Relaxed point defects in MgZn2S3 (Cmc21)

Each is one defect in a periodic cell, named by the atoms that it adds and removes. Nearby atoms may have rearranged, and its site needn't be the most stable one. Unless it was free, the lattice is the bulk crystal's, which may come from another functional.

One interstitial K atom (KMg12S36Zn24, charge +1), relaxed in r2SCAN:
73
Lattice="-11.6438 0 0 -5.8219 10.0842 0 0 0 -12.6345" pbc="T T T"
Zn -7.794 1.112 -12.622
Zn -3.841 1.088 -12.596
Zn -15.497 7.818 -12.613
Zn -7.794 7.816 -12.622
S -5.82 2.155 -11.933
S -5.819 8.876 -11.93
S -9.646 2.289 -11.831
S -1.996 2.3 -11.821
S -7.849 5.623 -11.826
S -3.813 5.58 -11.826
S -13.592 8.992 -11.803
S -9.677 8.964 -11.807
K -12.91 6.379 -10.514
Mg -5.826 2.21 -9.507
Zn -1.967 2.248 -9.47
Zn -9.752 2.285 -9.504
Zn -7.859 5.626 -9.499
Mg -5.83 8.93 -9.503
Zn -4.003 5.534 -9.422
Zn -9.735 8.939 -9.438
Zn -13.601 9.099 -9.364
S -11.661 1.177 -8.78
S -3.832 1.076 -8.7
S -7.864 1.173 -8.671
S -5.923 4.522 -8.746
S -15.449 7.779 -8.721
S -7.839 7.803 -8.697
S -9.675 4.449 -8.62
S -13.741 4.39 -8.499
S -11.658 8.033 -8.411
Mg -11.648 5.605 -7.956
Zn -3.875 1.106 -6.373
Zn -15.542 7.826 -6.38
Zn -7.743 7.824 -6.372
Mg -11.647 1.092 -6.344
Zn -7.776 1.115 -6.339
Mg -5.835 4.455 -6.307
Zn -9.564 4.383 -6.233
Zn -13.716 4.388 -6.123
Mg -11.641 7.966 -5.852
S -5.821 2.129 -5.584
S -5.82 8.864 -5.595
S -9.65 2.213 -5.524
S -2.008 2.191 -5.518
S -11.639 5.475 -5.533
S -7.794 5.656 -5.529
S -3.876 5.663 -5.521
S -13.766 9.037 -5.52
S -9.519 9.043 -5.519
Zn -1.979 2.136 -3.199
Zn -9.672 2.164 -3.2
Zn -7.733 5.61 -3.204
Zn -3.939 5.619 -3.199
Zn -13.715 9.009 -3.202
Zn -9.572 9.013 -3.206
Mg -5.818 2.187 -3.135
Mg -5.818 8.909 -3.14
Mg -11.623 5.516 -2.785
S -11.644 7.988 -2.778
S -13.769 4.348 -2.556
S -9.504 4.338 -2.492
S -11.642 1.164 -2.442
S -5.828 4.528 -2.438
S -3.819 1.049 -2.305
S -7.827 1.052 -2.323
S -15.458 7.77 -2.317
S -7.824 7.772 -2.329
Mg -11.591 8.011 -0.357
Zn -13.678 4.363 -0.263
Zn -9.586 4.412 -0.152
S -11.609 5.544 -0.195
Mg -11.645 1.135 -0.002
Mg -5.85 4.49 -0.005

One interstitial K atom (KMg12S36Zn24, charge -1), loosely relaxed in r2SCAN:
73
Lattice="-11.6438 0 0 -5.8219 10.0842 0 0 0 -12.6345" pbc="T T T"
Mg -11.645 1.13 -12.626
S -3.98 5.553 -11.961
S -5.814 2.15 -11.945
S -11.56 5.445 -11.933
S -5.829 8.888 -11.924
S -13.662 9.071 -11.882
S -9.629 2.255 -11.836
S -2.001 2.268 -11.836
S -7.827 5.627 -11.829
S -9.641 8.989 -11.824
K -13.617 6.664 -10.499
Zn -9.692 2.222 -9.509
Mg -5.779 2.191 -9.514
Zn -1.94 2.235 -9.492
Zn -7.784 5.611 -9.498
Zn -9.674 8.947 -9.482
Mg -5.823 8.931 -9.484
Zn -4.207 5.48 -9.362
Zn -13.608 9.214 -9.366
Mg -11.45 5.413 -9.319
S -11.628 1.171 -8.769
S -3.798 1.057 -8.693
S -7.817 7.786 -8.679
S -11.613 7.884 -8.728
S -7.799 1.226 -8.597
S -13.651 4.398 -8.646
S -9.518 4.352 -8.592
S -6.018 4.403 -8.582
S -15.49 7.841 -8.62
Zn -3.839 1.086 -6.355
Mg -11.629 1.122 -6.331
Zn -7.765 1.13 -6.263
Zn -13.584 4.432 -6.321
Zn -9.651 4.435 -6.263
Zn -15.516 7.849 -6.292
Zn -7.777 7.824 -6.344
Mg -11.622 7.852 -6.29
Mg -5.838 4.461 -6.166
S -5.78 2.115 -5.558
S -11.624 5.51 -5.615
S -5.842 8.887 -5.587
S -1.993 2.241 -5.53
S -9.645 2.251 -5.471
S -3.796 5.632 -5.537
S -7.838 5.656 -5.483
S -13.633 9.002 -5.533
S -9.618 8.993 -5.525
Zn -1.946 2.214 -3.201
Mg -11.626 5.553 -3.182
Zn -7.794 5.619 -3.164
Zn -3.851 5.6 -3.201
Mg -5.837 8.931 -3.159
Zn -13.59 8.965 -3.2
Zn -9.663 8.957 -3.193
Zn -9.695 2.224 -3.147
Mg -5.791 2.162 -3.144
S -5.828 4.517 -2.535
S -11.627 7.891 -2.487
S -7.819 1.067 -2.379
S -11.645 1.168 -2.424
S -13.637 4.414 -2.432
S -9.626 4.421 -2.368
S -15.458 7.799 -2.436
S -3.785 1.048 -2.349
S -7.826 7.792 -2.336
Zn -7.776 1.139 -0.06
Zn -13.645 4.418 -0.115
Mg -5.928 4.436 -0.12
Zn -15.565 7.817 -0.118
Mg -11.597 7.859 -0.076
Zn -3.838 1.09 -0.015
Zn -9.627 4.424 -0.044
Zn -7.785 7.823 0
